Relaxed structures: P6/mmm NbAu2(10-10) on Im-3m W(100)

5 cells of NbAu2(10-10) on 6 of W(100), with [1-210] along [01-1]; the film is strained by −1.9% and −3.9% in the plane and +3.3% along its normal. The learned potential PET-MAD placed the film on the substrate, for up to three pairs of terminations. DFT then relaxed up to 6 Å on each side of the interface, with the rest of the substrate held and the rest of the film rigid, and the same atoms of each slab alone.

The interface (30 Au, 15 Nb and 48 W atoms), relaxed in r2SCAN+rVV10:
93
Lattice="3.1589 3.1589 0 -9.4765 9.4765 0 0 0 38.4" pbc="T T F"
W -1.573 1.579 7.213
W -4.732 4.738 7.213
W -1.573 4.738 7.213
W -7.891 7.897 7.213
W -4.732 7.897 7.213
W -7.891 11.056 7.213
W -3.156 3.159 8.608
W 0.002 3.159 8.608
W -6.315 6.318 8.608
W -3.156 6.318 8.608
W -9.474 9.477 8.608
W -6.315 9.477 8.608
W -1.579 1.579 10.259
W 1.58 1.579 10.259
W -4.738 4.738 10.259
W -1.579 4.738 10.259
W -7.897 7.897 10.259
W -4.738 7.897 10.259
W 0 0 11.802
W -3.159 3.159 11.802
W 0 3.159 11.802
W -6.318 6.318 11.802
W -3.159 6.318 11.802
W -6.318 9.477 11.802
W -1.583 1.583 13.389
W 1.579 1.58 13.397
W -4.739 4.738 13.399
W -1.583 4.742 13.41
W -7.894 7.894 13.389
W -4.735 7.894 13.41
W 0 0 14.923
W -0.005 3.164 14.952
W -6.314 6.314 14.964
W -3.159 6.318 14.98
W -0.005 6.322 14.964
W -6.313 9.472 14.952
W -1.569 1.568 16.546
W 1.579 1.58 16.53
W -7.909 7.909 16.546
W -4.739 4.739 16.597
W -1.581 4.74 16.582
W -4.738 7.896 16.583
W -3.138 3.138 18.025
W 3.157 3.159 17.986
W -6.339 6.34 18.025
W 0.006 3.152 18.151
W -3.159 6.317 18.232
W -6.326 9.484 18.153
Nb 1.912 4.404 19.813
Nb -5.077 11.392 19.814
Nb -4.74 4.74 19.928
Au 1.577 1.58 19.963
Nb 0.23 6.083 20.494
Nb -3.398 9.711 20.494
Au -0.184 3.34 21.321
Au -6.141 9.297 21.321
Au -2.227 5.383 21.352
Au -4.098 7.254 21.352
Au 3.154 3.162 22.507
Au 1.294 5.021 22.905
Au -0.642 6.957 22.946
Au -2.527 8.842 22.947
Au -4.463 10.778 22.905
Nb 0.658 2.498 24.17
Nb -1.244 4.401 24.169
Nb -5.084 8.24 24.17
Nb -6.986 10.143 24.17
Nb -3.164 6.32 24.25
Au 3.153 3.162 25.596
Au 1.258 5.057 25.596
Au -0.637 6.952 25.596
Au -2.533 8.848 25.596
Au -4.428 10.743 25.596
Au 1.578 1.577 27.006
Au -0.317 3.473 27.006
Au -2.213 5.368 27.006
Au -4.108 7.263 27.006
Au -6.003 9.159 27.006
Nb -0.944 0.948 28.385
Nb -2.84 2.843 28.385
Nb -4.735 4.738 28.385
Nb -6.63 6.634 28.385
Nb -8.525 8.529 28.385
Au 1.576 1.579 29.717
Au -0.319 3.474 29.717
Au -2.214 5.369 29.717
Au -4.11 7.265 29.717
Au -6.005 9.16 29.717
Au 3.152 3.161 31.188
Au 1.257 5.056 31.188
Au -0.638 6.952 31.188
Au -2.533 8.847 31.188
Au -4.429 10.742 31.188

The strained slab of P6/mmm NbAu2(10-10) alone (30 Au and 15 Nb atoms), relaxed in r2SCAN+rVV10:
45
Lattice="3.1589 3.1589 0 -9.4765 9.4765 0 0 0 24" pbc="T T F"
Nb 2.199 4.106 6.538
Nb 0.304 6.001 6.538
Nb -1.592 7.896 6.538
Nb -3.487 9.792 6.538
Nb -5.382 11.687 6.538
Au 1.567 1.579 7.511
Au -0.328 3.474 7.511
Au -2.224 5.369 7.511
Au -4.119 7.265 7.511
Au -6.014 9.16 7.511
Au 3.145 3.159 9.126
Au 1.25 5.055 9.126
Au -0.646 6.95 9.126
Au -2.541 8.845 9.126
Au -4.436 10.741 9.126
Nb 0.618 2.528 10.457
Nb -1.277 4.423 10.457
Nb -3.173 6.318 10.457
Nb -5.068 8.213 10.457
Nb -6.963 10.109 10.457
Au 3.144 3.16 11.831
Au 1.248 5.055 11.831
Au -0.647 6.951 11.831
Au -2.542 8.846 11.831
Au -4.438 10.741 11.831
Au 1.569 1.576 13.241
Au -0.327 3.471 13.241
Au -2.222 5.366 13.241
Au -4.117 7.262 13.241
Au -6.013 9.157 13.241
Nb 2.205 4.105 14.62
Nb 0.31 6 14.62
Nb -1.586 7.896 14.62
Nb -3.481 9.791 14.62
Nb -5.376 11.686 14.62
Au 1.567 1.577 15.953
Au -0.328 3.472 15.953
Au -2.224 5.368 15.953
Au -4.119 7.263 15.953
Au -6.014 9.158 15.953
Au 3.143 3.159 17.424
Au 1.248 5.055 17.424
Au -0.648 6.95 17.424
Au -2.543 8.845 17.424
Au -4.438 10.741 17.424

The interface (30 Au, 15 Nb and 48 W atoms), relaxed in r2SCAN+rVV10:
93
Lattice="3.1589 3.1589 0 -9.4765 9.4765 0 0 0 38.4" pbc="T T F"
W -1.573 1.579 7.217
W -4.732 4.738 7.217
W -1.573 4.738 7.217
W -7.891 7.897 7.217
W -4.732 7.897 7.217
W -7.891 11.056 7.217
W -3.156 3.159 8.612
W 0.002 3.159 8.612
W -6.315 6.318 8.612
W -3.156 6.318 8.612
W -9.474 9.477 8.612
W -6.315 9.477 8.612
W -1.579 1.579 10.263
W 1.58 1.579 10.263
W -4.738 4.738 10.263
W -1.579 4.738 10.263
W -7.897 7.897 10.263
W -4.738 7.897 10.263
W 0 0 11.806
W -3.159 3.159 11.806
W 0 3.159 11.806
W -6.318 6.318 11.806
W -3.159 6.318 11.806
W -6.318 9.477 11.806
W 1.58 1.58 13.405
W -4.732 4.742 13.394
W -1.58 4.74 13.404
W 1.571 4.731 13.394
W -7.895 7.905 13.395
W -4.732 7.905 13.395
W -0.011 3.149 14.974
W 3.149 3.162 14.966
W -6.317 6.321 14.973
W -3.134 6.331 14.963
W 0.001 6.309 14.965
W -6.308 9.504 14.966
W 1.551 4.715 16.544
W -4.681 4.786 16.531
W -4.744 7.894 16.522
W -7.852 7.959 16.53
W -1.604 4.733 16.565
W -7.907 11.035 16.569
W -0.067 3.101 18.109
W 2.961 3.193 18.114
W 0.03 6.129 18.113
W -3.008 6.566 18.065
W -6.07 9.635 18.073
W -3.344 9.296 18.174
Au -4.382 4.88 19.474
Au -7.763 8.264 19.473
Nb 1.463 4.629 19.858
Au 1.319 1.598 19.967
Au -1.568 4.485 19.973
Au -4.94 7.705 20.063
Nb -0.489 6.436 21.571
Nb -6.213 12.162 21.566
Nb -2.502 8.299 21.705
Nb -4.356 10.152 21.704
Au 0.7 2.038 22.652
Au -1.142 3.879 22.664
Au -3.047 5.77 22.725
Au -6.886 9.609 22.728
Au -5.01 7.646 22.846
Au 2.289 3.598 24.227
Au 0.413 5.473 24.232
Au -1.482 7.359 24.264
Au -3.421 9.239 24.316
Au -5.302 11.179 24.265
Nb -0.238 2.946 25.619
Nb -2.134 4.841 25.619
Nb -4.029 6.736 25.619
Nb -5.924 8.632 25.619
Nb -7.82 10.527 25.619
Au 2.287 3.577 26.963
Au 0.391 5.472 26.963
Au -1.504 7.367 26.963
Au -3.399 9.263 26.963
Au -5.295 11.158 26.963
Au 0.714 1.991 28.398
Au -1.182 3.886 28.398
Au -3.077 5.782 28.398
Au -4.972 7.677 28.398
Au -6.868 9.572 28.398
Nb 1.346 4.519 29.732
Nb -0.549 6.414 29.732
Nb -2.444 8.309 29.732
Nb -4.34 10.205 29.732
Nb -6.235 12.1 29.732
Au 0.713 1.992 31.163
Au -1.182 3.888 31.163
Au -3.078 5.783 31.163
Au -4.973 7.678 31.163
Au -6.868 9.574 31.163

The strained slab of P6/mmm NbAu2(10-10) alone (30 Au and 15 Nb atoms), relaxed in r2SCAN+rVV10:
45
Lattice="3.1589 3.1589 0 -9.4765 9.4765 0 0 0 25.6" pbc="T T F"
Au 0.741 2.048 7.173
Au -1.154 3.944 7.173
Au -3.05 5.839 7.173
Au -4.945 7.734 7.173
Au -6.841 9.629 7.173
Nb 1.373 4.575 8.653
Nb -0.523 6.471 8.654
Nb -2.418 8.366 8.653
Nb -4.313 10.261 8.654
Nb -6.209 12.157 8.653
Au 0.741 2.048 9.97
Au -1.154 3.943 9.97
Au -3.049 5.838 9.97
Au -4.944 7.734 9.97
Au -6.84 9.629 9.97
Au 2.317 3.631 11.435
Au 0.422 5.526 11.435
Au -1.474 7.422 11.435
Au -3.369 9.317 11.435
Au -5.264 11.212 11.435
Nb -0.21 2.999 12.804
Nb -2.106 4.895 12.804
Nb -4.001 6.79 12.804
Nb -5.896 8.685 12.804
Nb -7.792 10.581 12.804
Au 2.315 3.631 14.147
Au 0.42 5.526 14.147
Au -1.476 7.421 14.147
Au -3.371 9.316 14.147
Au -5.266 11.212 14.147
Au 0.742 2.045 15.582
Au -1.154 3.94 15.582
Au -3.049 5.835 15.582
Au -4.944 7.731 15.582
Au -6.84 9.626 15.582
Nb 1.375 4.573 16.916
Nb -0.521 6.468 16.916
Nb -2.416 8.363 16.916
Nb -4.311 10.259 16.916
Nb -6.207 12.154 16.916
Au 0.741 2.046 18.348
Au -1.154 3.941 18.348
Au -3.05 5.837 18.348
Au -4.945 7.732 18.348
Au -6.84 9.627 18.348
